Relaxed structures: amorphous SiO2/HfO2 with an oxide layer of 75% Sc and 25% Eu

Each slab has the added oxide between SiO2 below and HfO2 above. Learned potentials melted, quenched and relaxed it. DFT then relaxed only its middle, for up to 12 steps.

A slab (Eu2Hf24O108Sc6Si24), relaxed in r2SCAN:
164
Lattice="10.5 0 0 0 10.5 0 0 0 29" pbc="T T F"
O 2.996 5.014 5.098
O 5.246 6.572 5.439
O 5.366 3.873 5.499
Si 4.455 5.193 5.801
O 7.318 8.254 6.034
O 0.257 4.085 6.063
O 7.016 1.911 6.238
Si 1.819 4.564 6.166
O 10.146 8.079 6.388
Si 5.887 7.631 6.524
O 3.101 0.407 6.62
O 2.465 3.141 6.687
Si 5.922 2.995 6.759
O 1.563 6.036 6.829
O 4.772 8.794 6.777
Si 8.675 8.676 6.872
O 8.685 10.321 6.92
O 2.119 8.527 7.206
Si 8.118 1.306 7.272
Si 0.922 7.451 7.268
Si 3.167 1.871 7.367
O 9.255 2.443 7.383
Si 3.418 9.474 7.352
O 4.739 2.2 7.516
Si 10.026 3.853 7.516
O 4.248 5.209 7.459
O 6.521 4.073 7.85
O 9.201 5.213 7.917
O 6.17 6.789 7.897
O 8.483 7.932 8.297
Si 5.619 5.339 8.37
O 7.323 1.287 8.687
O 0.644 3.569 8.67
O 2.486 1.594 8.823
Si 9.276 6.598 8.816
O 0.328 7.123 8.762
O 3.622 9.763 8.955
Si 2.774 0.358 9.863
O 5.325 5.332 9.925
Si 7.517 0.688 10.182
Si 0.761 3.591 10.269
O 8.731 6.268 10.269
O 8.166 9.723 10.417
O 1.525 10.107 10.576
O 6.034 0.491 10.772
O 2.012 4.489 10.78
O 9.793 3.988 10.941
O 0.639 2.088 10.956
O 5.655 2.969 11.044
O 3.571 1.116 11.115
O 8.41 1.696 11.087
Si 5.576 4.561 11.32
Si 5.115 1.524 11.55
Si 9.675 2.496 11.674
Si 8.285 6.103 11.806
O 6.928 5.178 11.96
Si 8.334 9.209 11.968
O 7.778 7.653 12.136
Si 1.016 9.772 12.104
O 4.27 4.71 12.247
O 9.932 9.384 12.228
Si 2.649 4.742 12.287
O 1.915 8.574 12.624
O 9.339 5.707 12.913
O 4.453 7.813 12.932
O 2.25 6.141 12.956
O 7.302 9.88 13.013
O 1.272 0.497 13.145
O 5.01 1.451 13.163
O 2.021 3.577 13.216
O 9.687 2.571 13.269
Sc 2.878 1.737 13.412
Si 2.934 7.578 13.377
Sc 6.299 8.027 13.779
Sc 10.294 4.442 14.069
Sc 6.51 0.597 14.657
O 2.785 7.742 15.018
Eu 0.095 0.952 15.117
O 7.892 7.821 15.121
O 5.51 6.603 15.175
O 5.507 9.393 15.222
O 2.606 1.603 15.267
O 8.435 0.27 15.359
O 0.386 3.082 15.674
O 8.973 4.602 15.675
O 0.572 5.734 15.888
O 0.143 9.085 15.934
O 6.199 1.877 16.085
Hf 4.527 7.929 16.196
Eu 7.319 5.954 16.425
Hf 8.763 9.073 16.364
Si 10.404 4.361 16.629
Sc 1.26 7.469 16.576
Hf 2.447 2.376 17.086
O 0.932 1.06 17.403
O 1.362 4.116 17.579
O 8.686 7.437 17.616
O 3.852 1.05 17.734
O 4.131 3.57 17.703
O 5.835 7.453 17.652
O 3.078 7.631 17.653
Hf 5.81 2.262 17.898
O 6.75 4.147 17.982
O 9.568 4.117 18.104
O 9.047 10.457 18.182
O 0.649 7.438 18.61
O 6.006 0.291 18.761
Hf 0.449 0.393 19.178
O 2.228 2.578 19.402
O 2.17 9.875 19.439
Hf 3.991 0.311 19.542
O 7.437 2.224 19.486
Hf 0.741 3.98 19.483
Hf 8.069 4.121 19.456
Hf 9.262 7.422 19.505
Sc 2.39 7.563 19.536
Hf 3.757 4.053 19.603
O 7.539 6.078 19.638
Hf 5.994 7.385 19.575
Hf 7.774 0.207 19.67
O 2.209 5.343 19.788
O 7.479 8.712 19.821
O 10.217 2.129 20.077
O 4.736 2.233 20.1
O 4.864 5.71 20.105
O 4.662 8.934 20.108
O 9.949 5.502 20.161
O 10.038 9.266 20.167
O 3.436 0.407 21.734
O 8.687 0.407 21.724
O 3.437 3.886 21.733
O 8.688 3.884 21.725
O 3.45 7.396 21.729
O 8.701 7.396 21.72
O 0.717 0.398 21.93
O 5.965 0.397 21.929
O 0.717 3.891 21.93
O 5.966 3.891 21.929
O 0.728 7.394 21.92
O 5.976 7.395 21.917
Hf 4.849 2.145 22.22
Hf 10.101 2.143 22.213
Hf 4.861 5.644 22.211
Hf 10.113 5.642 22.207
Hf 4.861 9.145 22.213
Hf 10.113 9.144 22.205
Hf 2.191 0.395 23.321
Hf 7.444 0.396 23.312
Hf 2.192 3.89 23.32
Hf 7.444 3.891 23.313
Hf 2.199 7.393 23.314
Hf 7.45 7.394 23.305
O 1.043 2.143 23.743
O 3.487 2.146 23.702
O 6.296 2.145 23.742
O 8.738 2.145 23.693
O 1.054 5.647 23.738
O 3.495 5.643 23.684
O 6.305 5.649 23.733
O 8.745 5.643 23.675
O 1.053 9.141 23.736
O 3.495 9.146 23.685
O 6.306 9.142 23.735
O 8.746 9.147 23.674

A slab (Eu2Hf24O108Sc6Si24), relaxed in r2SCAN:
164
Lattice="10.5 0 0 0 10.5 0 0 0 29" pbc="T T F"
O 10.183 8.895 5.199
O 0.717 1.18 5.422
O 10.373 3.712 5.548
O 9.416 6.224 5.47
O 7.665 4.291 5.82
O 4.187 0.811 5.917
Si 0.645 10.102 5.894
O 5.076 3.48 5.962
Si 9.2 7.764 5.965
O 7.568 8.087 6.019
O 2.51 2.918 6.099
Si 9.216 4.729 6.124
O 2.205 9.547 6.05
Si 0.905 2.618 6.225
O 4.89 8.663 6.372
Si 3.995 2.358 6.491
O 5.842 6.102 6.529
Si 6.223 4.49 6.568
Si 3.746 9.859 6.591
Si 6.169 7.696 6.828
O 10.27 10.38 7.228
O 9.73 7.758 7.5
O 0.59 2.769 7.845
O 9.373 4.705 7.754
O 4.166 2.169 8.111
O 6.368 3.982 8.096
Si 9.988 9.17 8.241
O 3.679 10.112 8.211
O 6.127 0.39 8.393
O 6.428 7.874 8.451
Si 10.389 3.931 8.767
Si 4.596 0.791 8.874
O 0.977 9.071 8.862
O 8.571 9.499 8.918
Si 7.521 0.183 9.354
O 8.232 1.639 9.368
Si 5.656 4.297 9.544
O 1.3 4.42 9.506
O 4.031 4.254 9.792
O 5.992 5.792 9.945
Si 6.676 7.23 9.905
O 9.371 3.769 10.014
O 8.306 6.981 10.161
O 1.866 0.567 10.299
Si 1.12 9.64 10.402
O 4.444 0.971 10.455
Si 8.117 2.832 10.473
O 6.552 3.33 10.496
Si 2.566 4.155 10.515
O 7.487 10.381 10.993
O 6.047 8.059 11.115
O 10.147 10.059 11.061
Si 3.021 1.171 11.235
O 2.64 2.74 11.35
O 1.936 8.638 11.323
Si 8.966 6.904 11.629
O 2.301 5.201 11.732
O 0.021 6.531 11.657
Si 8.779 9.96 11.918
O 8.459 2.652 12.036
O 8.666 8.366 12.352
Si 1.117 5.809 12.645
O 8.094 5.94 12.619
O 3.175 0.467 12.698
Eu 6.462 7.624 13.153
Sc 2.164 8.939 13.214
Sc 8.707 4.076 13.288
O 8.611 0.235 13.364
O 0.232 4.747 13.549
O 1.867 6.855 13.648
O 0.67 9.937 13.745
O 4.94 6.2 13.881
O 4.21 3.755 14.298
Eu 3.661 1.736 14.473
O 6.847 4.184 14.499
O 6.685 9.296 14.497
Si 7.478 0.161 14.605
Si 5.346 4.812 14.64
O 6.534 1.498 14.697
Sc 0.057 0.747 14.945
O 9.348 2.813 14.899
O 1.526 2.22 14.955
O 3.21 8.517 15.147
Sc 3.158 6.46 15.246
Sc 0.61 3.859 15.513
O 8.517 0.422 15.915
Hf 7.647 2.753 15.908
O 4.289 0.263 16.06
O 1.815 5.363 16.149
O 4.974 5.359 16.161
Si 3.078 9.702 16.225
O 1.593 10.38 16.221
O 8.139 4.489 16.712
O 0.303 3.871 17.596
O 7.087 1.912 17.712
O 3.185 6.84 17.84
O 3.18 9.371 17.82
O 10.203 1.396 17.927
O 10.145 9.378 17.925
O 6.712 6.941 17.986
O 6.66 9.79 18.021
O 3.014 1.423 18.108
Hf 4.944 5.743 18.119
O 10.142 6.467 18.146
Hf 8.502 0.133 18.165
Sc 4.879 0.272 18.212
Hf 1.533 5.396 18.238
Hf 1.312 0.163 18.296
Hf 8.261 5.569 18.317
O 3.502 4.345 18.457
O 6.294 4.495 18.847
Hf 10.299 2.859 19.375
Hf 3.063 2.756 19.534
Hf 6.91 2.783 19.536
O 8.648 3.993 19.538
Hf 10.163 8.037 19.479
Hf 3.173 8.104 19.505
Hf 6.653 8.306 19.504
O 1.445 9.236 19.71
O 4.837 9.346 19.711
O 8.452 9.262 19.702
O 5.03 1.808 19.809
O 1.411 4.015 19.798
O 8.476 1.438 19.906
O 1.519 6.735 19.918
O 4.879 6.788 19.936
O 1.359 1.474 19.975
O 8.389 6.81 20.016
O 3.197 2.686 21.61
O 6.696 2.683 21.61
O 10.203 2.688 21.612
O 3.195 7.935 21.608
O 6.7 7.932 21.606
O 10.207 7.938 21.609
O 3.198 0.158 21.81
O 6.697 0.156 21.804
O 10.199 0.158 21.809
O 3.193 5.408 21.807
O 6.696 5.405 21.803
O 10.197 5.408 21.803
Hf 1.448 1.273 22.096
Hf 4.946 1.272 22.095
Hf 8.446 1.27 22.096
Hf 1.446 6.525 22.093
Hf 4.944 6.52 22.089
Hf 8.445 6.52 22.091
Hf 3.193 3.935 23.195
Hf 6.693 3.934 23.195
Hf 10.196 3.937 23.196
Hf 3.197 9.184 23.195
Hf 6.697 9.182 23.193
Hf 10.2 9.186 23.197
O 1.447 2.643 23.568
O 4.945 2.639 23.568
O 8.442 2.639 23.567
O 1.443 5.086 23.622
O 4.945 5.08 23.616
O 8.445 5.081 23.618
O 1.447 7.891 23.569
O 4.948 7.887 23.562
O 8.447 7.889 23.562
O 1.449 10.334 23.625
O 4.949 10.328 23.62
O 8.445 10.33 23.621

A slab (Eu2Hf24O108Sc6Si24), relaxed in r2SCAN:
164
Lattice="10.5 0 0 0 10.5 0 0 0 29" pbc="T T F"
O 1.71 0.561 5.29
O 2.025 3.406 5.418
O 8.828 3.955 5.729
O 2.77 6.049 5.68
O 9.518 6.581 5.67
O 4.935 7.755 5.793
O 2.35 8.626 5.798
O 10.242 9.147 5.764
Si 1.447 2 6.011
O 10.325 1.927 6.134
Si 1.227 9.735 6.134
O 7.623 1.511 6.239
Si 3.375 7.465 6.249
O 7.717 8.217 6.345
Si 2.111 4.739 6.394
Si 8.882 2.516 6.506
Si 9.522 5.212 6.513
Si 9.323 7.994 6.452
Si 6.15 8.318 6.765
O 0.576 4.932 6.893
O 5.924 9.937 6.857
Si 6.875 0.625 7.405
O 2.175 1.933 7.469
O 3.033 4.495 7.69
O 1.116 10.161 7.723
O 8.635 5.38 7.88
O 3.365 7.484 7.874
O 9.944 7.774 7.959
O 8.842 2.826 8.104
O 5.944 7.46 8.145
O 8.086 10.448 8.25
O 5.98 1.523 8.397
Si 1.67 0.915 8.621
Si 8.258 4.146 8.856
Si 4.543 7.228 8.963
O 6.67 3.954 9.079
Si 3.404 4.373 9.258
Si 5.859 2.657 9.548
Si 9.596 8.028 9.496
O 2.876 0.312 9.571
O 0.755 1.798 9.641
O 4.304 3.073 9.565
O 4.218 5.75 9.596
O 7.962 8.126 9.607
Si 8.143 9.758 9.706
O 9.767 9.62 10
O 2.112 4.04 10.22
O 4.508 8.242 10.202
O 8.912 4.341 10.332
O 10.249 7.069 10.577
O 7.113 10.33 10.744
Si 1.358 2.728 10.854
O 6.482 2.334 10.974
Si 3.21 0.438 11.153
O 4.744 0.714 11.57
O 2.31 1.671 11.712
Si 4.272 8.323 11.79
O 0.226 3.268 11.861
Si 9.332 4.129 11.889
O 2.991 9.431 11.884
Si 6.131 10.458 12.01
Si 9.938 7.189 12.187
O 3.945 6.957 12.541
O 5.604 8.971 12.453
O 9.72 5.591 12.575
O 5.425 4.61 12.687
Sc 6.401 2.904 12.811
O 8.818 8.199 12.755
O 8.267 3.455 12.869
O 0.852 7.47 12.901
O 6.996 0.589 13.223
Si 4.363 5.568 13.387
O 2.959 4.855 13.699
O 10.473 0.003 14.047
Sc 1.261 5.747 13.987
Sc 8.589 9.851 13.968
Eu 1.853 9.197 14.053
O 3.721 10.336 14.562
O 5.006 6.125 14.807
O 5.558 2.297 15
O 0.181 4.595 15.145
O 2.063 7.216 15.164
O 1.941 1.96 15.279
Hf 3.743 1.36 15.641
O 8.655 0.84 15.74
O 8.245 8.741 15.662
Hf 0.3 1.015 15.789
Eu 6.861 6.96 15.794
O 8.263 3.89 16.012
Hf 7.196 2.181 16.083
Sc 3.668 7.016 16.175
O 1.372 9.883 16.208
O 5.253 8.326 16.292
Si 9.819 4.162 16.412
O 10.463 2.768 17.066
O 3.799 0.446 17.485
O 6.719 0.4 17.514
O 6.201 5.701 17.538
Hf 8.464 9.638 17.471
O 3.352 2.973 17.595
O 10.28 5.201 17.603
O 6.381 2.908 17.69
O 3.301 5.58 17.653
O 10.211 0.311 17.765
O 3.108 8.338 17.793
Sc 1.609 4.09 18.025
Hf 5.051 9.329 18.022
O 9.888 8.267 18.065
Hf 1.204 9.24 18.149
Hf 4.905 4.16 18.169
O 7.108 8.286 18.166
Hf 3.286 1.522 19.213
Sc 10.246 6.517 19.216
Hf 6.747 1.58 19.303
Hf 10.086 1.649 19.289
O 1.44 2.56 19.318
O 8.453 2.662 19.288
Hf 6.635 6.661 19.275
Hf 3.128 6.836 19.322
O 4.923 7.881 19.438
O 1.403 7.785 19.532
O 1.653 0.052 19.613
O 8.41 0.126 19.635
O 4.918 2.698 19.632
O 5.022 0.133 19.707
O 1.573 5.292 19.672
O 8.392 5.797 19.694
O 4.959 5.372 19.767
O 10.215 6.538 21.349
O 3.216 1.288 21.359
O 6.717 1.295 21.364
O 10.21 1.292 21.353
O 3.225 6.536 21.354
O 6.732 6.543 21.358
O 3.224 9.261 21.546
O 10.218 9.264 21.543
O 3.222 4.009 21.555
O 6.721 4.016 21.561
O 10.22 4.009 21.551
O 6.722 9.265 21.554
Hf 1.471 5.122 21.836
Hf 4.972 5.127 21.843
Hf 8.474 5.131 21.84
Hf 1.469 10.376 21.832
Hf 4.972 10.379 21.845
Hf 8.469 10.383 21.838
Hf 3.217 2.538 22.947
Hf 10.217 2.539 22.943
Hf 3.223 7.79 22.937
Hf 6.727 7.793 22.943
Hf 10.222 7.792 22.933
Hf 6.718 2.545 22.951
O 1.462 1.242 23.308
O 4.964 1.245 23.32
O 8.47 1.25 23.316
O 1.471 6.495 23.302
O 4.977 6.496 23.313
O 8.481 6.499 23.315
O 1.468 3.686 23.37
O 4.966 3.688 23.375
O 8.471 3.693 23.372
O 1.472 8.936 23.358
O 4.972 8.936 23.367
O 8.474 8.943 23.365

A slab (Eu2Hf24O108Sc6Si24), relaxed in r2SCAN:
164
Lattice="10.5 0 0 0 10.5 0 0 0 29" pbc="T T F"
O 8.546 9.016 5.201
O 9.991 1.163 5.398
O 8.214 6.169 5.431
O 1.482 3.083 5.827
O 9.409 3.753 5.844
O 6.736 4.058 6.027
Si 7.879 7.685 5.965
Si 9.007 10.452 5.953
O 2.165 5.665 6.11
O 6.249 7.796 6.12
O 7.59 0.715 6.17
Si 10.462 2.546 6.187
Si 8.198 4.75 6.274
O 4.088 3.887 6.447
O 3.49 7.952 6.413
Si 2.477 4.132 6.595
O 5.176 10.099 6.636
Si 4.969 8.501 6.858
Si 2.273 7.023 7.008
Si 5.566 3.624 7.075
O 0.841 7.789 7.057
Si 6.334 0.602 7.188
O 9.816 9.944 7.278
O 5.664 2.043 7.388
O 8.616 7.689 7.402
O 10.492 2.224 7.77
Si 10.016 8.405 7.779
O 8.33 4.993 7.891
O 2.137 4.033 8.179
O 4.992 8.235 8.447
O 5.89 4.426 8.474
O 2.608 6.528 8.533
O 6.987 0.029 8.553
Si 0.476 1.667 9.211
Si 7.31 4.896 9.155
O 1.967 1.026 9.268
Si 2.289 5.16 9.313
O 10.166 8.444 9.389
O 6.974 6.481 9.556
Si 5.747 7.565 9.741
O 10.066 0.524 9.841
O 0.328 2.937 10.215
Si 6.898 10.271 10.194
O 7.879 4.027 10.339
O 1.008 5.428 10.29
O 3.357 4.634 10.367
O 6.039 8.934 10.547
O 4.723 6.672 10.633
Si 9.863 9.578 10.556
Si 2.573 0.561 10.732
O 6.265 1.147 10.849
O 3.71 1.77 10.917
O 3.047 9.553 10.879
O 8.282 9.787 10.863
Si 0.56 4.142 11.212
O 5.432 3.82 11.353
Si 4.484 5.197 11.402
Si 5.175 2.178 11.479
O 0.241 9.129 11.843
Si 8.164 4.116 11.924
O 1.583 0.959 11.981
O 9.709 4.685 11.97
Eu 2.603 7.689 12.012
O 8.128 2.611 12.486
O 1.473 3.841 12.51
O 7.328 5.181 12.778
O 3.986 5.813 12.787
O 4.855 2.034 13.066
Sc 2.66 2.241 13.165
O 1.158 6.76 13.432
Sc 0.577 10.183 13.632
O 9.403 0.637 13.773
Si 8.698 2.046 13.933
Sc 0.236 5.032 13.902
O 6.705 7.329 14.123
O 3.272 8.427 14.111
Si 7.487 5.948 14.252
O 2.144 0.795 14.432
O 9.752 3.173 14.494
O 9.049 5.788 14.698
O 3.32 3.441 14.819
Sc 4.893 7.355 14.837
O 7.425 2.226 14.968
Hf 5.358 2.507 15.015
Sc 1.848 7.263 15.256
O 6.787 5.017 15.403
O 1.022 9.066 15.43
O 1.334 5.215 15.617
O 4.607 0.896 15.675
O 3.768 5.938 15.738
Hf 3.158 10.053 15.71
Si 2.868 4.576 15.898
Sc 8.571 3.934 16.032
O 4.723 8.755 16.282
O 5.214 3.36 16.706
O 2.549 4.184 17.446
O 9.947 4.157 17.444
O 2.169 10.306 17.419
O 9.594 10.489 17.444
O 1.981 7.304 17.527
O 9.977 7.205 17.619
O 7.245 7.397 17.645
O 7.522 3.5 17.73
Eu 6.019 5.378 17.725
Hf 0.358 9.081 17.764
O 6.705 0.267 17.925
Hf 0.669 5.615 18.023
Hf 5.885 8.829 18.102
Hf 5.934 2.158 18.234
O 4.783 6.999 18.51
O 4.074 1.673 18.672
O 5.021 3.95 19.144
Hf 8.522 0.275 19.151
Hf 8.531 7.236 19.25
O 4.223 9.306 19.194
Hf 2.822 0.278 19.287
Hf 3.157 3.558 19.296
Hf 8.783 3.726 19.335
Hf 3.088 7.471 19.257
O 9.567 1.953 19.394
O 9.619 9.006 19.43
O 2.125 5.523 19.617
O 9.903 5.537 19.576
O 7.323 5.514 19.656
O 1.697 9.018 19.66
O 1.879 2.029 19.795
O 7.092 2.049 19.822
O 7.099 8.903 19.753
O 3.062 0.256 21.382
O 8.314 0.258 21.391
O 3.06 3.76 21.384
O 8.31 3.761 21.391
O 3.062 7.258 21.383
O 8.313 7.257 21.39
O 0.534 0.263 21.582
O 5.786 0.265 21.582
O 0.532 3.763 21.579
O 5.785 3.764 21.582
O 0.535 7.262 21.581
O 5.787 7.264 21.584
Hf 1.648 2.014 21.867
Hf 6.9 2.014 21.874
Hf 1.649 5.513 21.867
Hf 6.901 5.513 21.876
Hf 1.65 9.012 21.868
Hf 6.901 9.014 21.875
Hf 4.313 0.262 22.968
Hf 9.566 0.262 22.974
Hf 4.313 3.762 22.968
Hf 9.566 3.762 22.973
Hf 4.313 7.263 22.969
Hf 9.565 7.262 22.973
O 3.018 2.011 23.338
O 8.27 2.014 23.347
O 3.02 5.514 23.339
O 8.271 5.514 23.349
O 3.02 9.01 23.34
O 8.272 9.01 23.348
O 0.211 2.013 23.395
O 5.459 2.013 23.395
O 0.213 5.511 23.394
O 5.46 5.512 23.396
O 0.212 9.014 23.394
O 5.46 9.015 23.395

A slab (Eu2Hf24O108Sc6Si24), relaxed in r2SCAN:
164
Lattice="10.5 0 0 0 10.5 0 0 0 29" pbc="T T F"
O 1.194 2.421 5.303
O 9.444 0.815 5.662
O 3.773 2.955 5.728
O 1.853 4.984 5.685
O 1.628 7.661 5.78
O 5.391 8.342 5.937
Si 2.246 3.444 6.021
O 3.962 6.274 6.007
O 7.312 9.922 5.961
O 5.031 0.62 6.077
Si 0.433 1.247 6.125
O 1.341 10.381 6.082
O 9.752 8.802 6.251
Si 2.404 6.354 6.375
O 6.418 5.698 6.508
Si 0.856 8.887 6.519
Si 8.786 10.09 6.514
Si 4.861 2.137 6.635
O 6.269 3.005 6.647
Si 5.823 9.786 6.55
Si 5.295 6.881 6.65
Si 6.443 4.4 7.5
O 0.125 1.775 7.628
O 2.088 3.343 7.619
O 2.34 6.485 8.005
O 1.108 8.76 8.117
O 8.699 10.322 8.13
O 4.353 1.982 8.186
O 5.719 9.681 8.179
O 5.27 7.155 8.252
O 5.158 4.375 8.495
O 7.704 4.504 8.531
Si 0.986 2.712 8.608
Si 1.553 7.498 9.018
Si 5.941 8.342 9.108
Si 5.043 2.961 9.315
O 0.121 3.906 9.255
O 7.592 8.273 9.305
Si 8.151 9.794 9.558
O 0.337 6.509 9.66
O 1.81 1.951 9.777
O 6.614 2.841 9.957
Si 7.402 4.32 10.091
O 6.873 0.067 10.255
Si 10.371 5.084 10.318
O 2.36 8.101 10.268
O 5.229 8.315 10.522
O 4.286 3.276 10.711
O 8.775 4.856 10.758
O 9.258 9.926 10.768
O 6.251 5.207 10.928
Si 1.586 1.539 11.341
O 10.447 1.689 11.45
O 1.967 10.462 11.505
Si 5.158 4.244 11.709
Si 1.869 8.84 11.653
O 0.59 4.773 11.753
Si 6.711 0.095 11.878
Si 9.44 0.576 11.963
O 0.465 8.287 12.11
O 7.932 1.162 12.265
O 5.404 0.874 12.471
O 2.221 2.507 12.451
O 4.127 5.14 12.539
Eu 5.181 7.42 12.461
O 6.925 9.151 12.6
O 6.186 3.43 12.728
O 3.003 8.358 12.778
Si 10.416 4.618 13.248
Eu 9.096 8.24 13.175
O 9.746 10.493 13.438
Si 5.634 2.079 13.549
O 9.48 5.958 13.47
O 9.35 3.398 13.557
Sc 2.836 3.915 13.662
O 6.625 6.365 13.94
Sc 7.825 4.717 14.101
O 4.311 2.648 14.28
O 1.1 4.682 14.366
Si 2.83 8.115 14.446
O 4.069 7.041 14.589
O 6.658 1.74 14.741
Sc 8.734 1.417 14.769
O 1.414 7.519 14.881
O 3.321 9.447 15.155
O 9.152 7.949 15.336
O 6.561 4.35 15.638
Hf 5.582 6.235 15.683
O 9.034 5.091 15.815
Hf 10.448 6.532 15.845
O 3.896 4.76 16.039
O 8.466 10.486 16.075
O 6.105 8.091 16.204
Sc 5.107 2.954 16.255
Sc 4.807 9.752 16.395
O 8.876 2.505 16.54
O 4.155 1.221 16.64
Sc 8.088 8.588 16.924
Hf 8.088 4.294 17.326
O 1.253 5.963 17.394
O 6.708 5.921 17.584
O 9.517 7.072 17.723
O 6.466 10.246 17.669
O 1.31 10.346 17.727
Hf 8.121 1 17.808
O 6.756 2.703 17.779
O 1.749 2.894 17.842
Hf 2.848 4.761 17.765
Hf 2.827 1.027 18.133
O 4.286 3.418 18.217
O 3.948 9.568 18.21
O 8.93 9.64 18.503
O 3.962 6.167 18.63
O 9.529 4.468 18.8
O 9.6 1.49 19.096
Hf 0.243 6.373 19.13
Hf 0.384 2.974 19.329
Hf 5.748 6.337 19.295
Hf 0.199 10.041 19.272
Hf 5.48 9.996 19.382
Hf 5.613 2.729 19.464
O 4.277 1.184 19.603
O 0.971 8.145 19.749
O 6.839 1.104 19.849
O 1.517 4.75 19.782
O 6.412 8.165 19.781
O 1.512 1.202 19.898
O 6.54 4.579 19.886
O 0.223 2.917 21.484
O 5.473 2.916 21.486
O 0.222 6.419 21.483
O 5.472 6.419 21.484
O 0.222 9.919 21.482
O 5.472 9.916 21.483
O 2.751 2.91 21.68
O 8 2.912 21.681
O 2.75 6.409 21.68
O 8.001 6.409 21.682
O 2.75 9.91 21.68
O 8 9.91 21.679
Hf 1.637 1.16 21.969
Hf 6.887 1.16 21.968
Hf 1.638 4.66 21.968
Hf 6.888 4.662 21.969
Hf 1.638 8.16 21.966
Hf 6.888 8.16 21.968
Hf 4.223 2.909 23.07
Hf 9.474 2.911 23.07
Hf 4.223 6.41 23.069
Hf 9.474 6.41 23.068
Hf 4.224 9.909 23.068
Hf 9.473 9.91 23.069
O 0.269 1.165 23.442
O 5.519 1.162 23.44
O 0.269 4.665 23.438
O 5.518 4.664 23.441
O 0.269 8.165 23.439
O 5.519 8.165 23.441
O 3.078 1.159 23.494
O 8.328 1.16 23.493
O 3.077 4.659 23.494
O 8.328 4.66 23.497
O 3.078 8.159 23.492
O 8.329 8.16 23.494

A slab (Eu2Hf24O108Sc6Si24), relaxed in r2SCAN:
164
Lattice="10.5 0 0 0 10.5 0 0 0 29" pbc="T T F"
O 4.05 3.231 5.378
O 6.595 4.036 5.451
O 1.349 4.02 5.631
O 7.47 6.649 5.641
O 6.12 1.372 5.788
O 5.039 7.69 5.796
O 3.249 5.728 5.861
Si 5.555 2.891 5.963
O 9.084 4.483 6.049
O 6.96 9.418 5.998
Si 2.902 4.169 6.111
Si 7.578 5.099 6.215
Si 6.583 7.89 6.277
O 8.576 0.774 6.469
Si 0.034 3.964 6.615
Si 3.808 7.034 6.625
Si 7.029 0.372 6.724
O 2.605 8.134 6.735
O 0.008 2.388 7.003
O 0.534 10.145 6.967
Si 9.966 0.881 7.279
O 5.448 2.96 7.569
Si 1.488 8.949 7.621
O 2.979 3.756 7.702
O 0.316 5.029 7.807
O 6.995 5.216 7.75
O 6.71 7.757 7.902
O 4.504 6.445 7.999
O 0.514 7.755 8.177
O 6.599 0.377 8.348
Si 4.164 3.02 8.526
Si 6.077 6.374 8.469
O 2.411 9.719 8.706
O 9.461 0.794 8.809
Si 0.559 6.25 8.818
O 3.743 1.508 8.935
Si 2.648 0.526 9.633
O 9.651 6.102 9.642
O 5.12 9.622 9.833
Si 6.404 0.111 9.913
O 1.288 1.366 9.9
O 4.588 3.642 9.938
O 1.714 6.36 9.96
O 6.159 6.175 10.072
Si 10.209 1.051 10.218
O 6.071 1.512 10.708
O 7.62 9.856 10.66
O 9.555 2.277 10.991
O 3.576 7.879 10.995
O 10.153 10.165 11.076
O 3.07 10.476 11.139
Si 5.193 2.783 11.208
Si 9.461 6.208 11.234
Si 4.269 9.312 11.162
Si 2.527 6.703 11.354
Si 6.489 5.522 11.495
O 9.123 7.757 11.494
Si 8.83 9.344 11.591
O 8.136 5.296 11.676
O 3.32 5.383 11.737
O 6.109 3.972 11.884
O 0.08 5.308 11.977
O 4.013 2.401 12.244
Sc 9.806 3.521 12.424
O 5.302 9.409 12.364
O 1.76 7.288 12.731
Sc 2.814 3.889 12.796
O 6.165 6.403 12.818
O 8.55 9.601 13.148
O 1.077 2.814 13.165
Eu 2.167 0.574 13.601
Sc 5.261 8.109 13.807
O 0.484 9.847 13.858
O 3.249 9.194 14.005
O 8.579 3.385 14.133
Sc 7.421 5.193 14.102
Si 2.433 7.803 14.15
O 9.013 6.181 14.414
Si 9.5 9.927 14.389
O 3.719 6.829 14.494
O 9.247 0.941 14.727
O 3.02 4.064 14.737
O 6.417 8.488 15.294
Si 8.488 2.238 15.354
Eu 0.933 3.304 15.433
O 1.43 7.881 15.458
O 9.181 8.856 15.595
O 1.741 1.268 15.742
Sc 4.173 5.287 15.748
O 6.262 5.263 15.655
O 6.98 1.875 15.775
Hf 10.006 6.961 15.831
O 0.703 5.366 16.125
O 9.45 2.797 16.602
Hf 7.147 8.602 17.02
O 8.441 6.693 17.194
O 4.75 4.042 17.26
O 3.165 6.699 17.416
O 8.262 10.422 17.437
Hf 1.993 8.473 17.527
O 3.092 10.18 17.479
O 2.148 3.289 17.614
O 5.811 10.059 17.585
Hf 6.798 1.359 17.684
Hf 1.672 1.201 17.768
Hf 6.515 5.087 17.767
O 5.952 7.056 17.759
O 7.476 3.328 17.892
Sc 1.544 5.304 17.981
O 0.437 7.228 17.995
O 0.578 9.903 18.006
O 0.022 1.698 18.947
O 5.207 1.71 18.882
Hf 9.183 3.258 18.916
Hf 3.914 3.394 18.974
O 10.376 4.851 18.965
Hf 9.406 10.393 19.028
Hf 9.296 6.657 19.067
Hf 4.401 6.931 19.148
Hf 4.372 10.266 19.065
O 8.458 8.531 19.347
O 5.287 5.064 19.374
O 2.74 8.441 19.422
O 2.803 1.488 19.464
O 8.02 1.455 19.477
O 7.947 5.179 19.456
O 2.764 5.059 19.552
O 5.28 8.621 19.655
O 3.923 3.298 21.137
O 9.172 3.299 21.131
O 3.921 6.796 21.13
O 9.17 6.798 21.125
O 3.926 10.302 21.136
O 9.174 10.302 21.129
O 1.393 3.299 21.331
O 6.642 3.296 21.329
O 1.389 6.799 21.319
O 6.641 6.798 21.319
O 1.396 10.301 21.33
O 6.643 10.297 21.326
Hf 7.758 1.548 21.614
Hf 2.51 1.551 21.621
Hf 7.757 5.048 21.608
Hf 2.507 5.05 21.614
Hf 2.507 8.548 21.612
Hf 7.757 8.547 21.606
Hf 5.17 3.297 22.722
Hf 10.418 3.299 22.719
Hf 5.17 6.796 22.714
Hf 10.418 6.798 22.711
Hf 5.171 10.295 22.721
Hf 10.42 10.298 22.717
O 1.063 1.549 23.144
O 6.315 1.545 23.14
O 3.872 1.551 23.1
O 9.121 1.55 23.091
O 6.315 5.049 23.136
O 1.062 5.051 23.138
O 3.871 5.051 23.092
O 9.119 5.053 23.087
O 1.064 8.545 23.136
O 3.873 8.546 23.086
O 6.316 8.544 23.136
O 9.122 8.549 23.082
